Relaxed surfaces of Pt5Hg4Bi4 (R-3m)

Miller indices refer to the conventional cell with roughly a = 4.3 Å, c = 55.0 Å. A slab's termination, or an adsorbate's site, needn't be the most stable one. Unless it was free, the lattice is the bulk crystal's, which may come from another functional.

A (0001) slab (8 Bi, 8 Hg and 10 Pt atoms), relaxed in RPBE:
26
Lattice="4.475 0 0 0 7.751 0 0 0 31.5011" pbc="T T F"
Hg 2.241 5.281 2.951
Hg 0.003 7.271 7.271
Hg 0.003 4.497 8.562
Hg 2.241 1.421 8.951
Pt 0.003 0.093 10.13
Pt 2.241 3.931 10.125
Bi 2.241 6.475 11.34
Bi 0.003 2.623 11.559
Pt 2.241 3.9 12.919
Pt 0.003 7.749 12.906
Bi 2.241 1.288 14.276
Bi 0.003 5.189 14.303
Pt 0.003 0.013 15.69
Pt 2.241 3.888 15.69
Bi 0.003 2.587 17.078
Bi 2.241 6.489 17.105
Pt 0.003 0.027 18.475
Pt 2.241 3.876 18.462
Bi 0.003 5.153 19.822
Bi 2.241 1.301 20.041
Pt 2.241 3.845 21.255
Pt 0.003 7.683 21.251
Hg 2.241 6.355 22.43
Hg 0.003 3.279 22.819
Hg 0.003 0.505 24.11
Hg 2.241 2.495 28.43
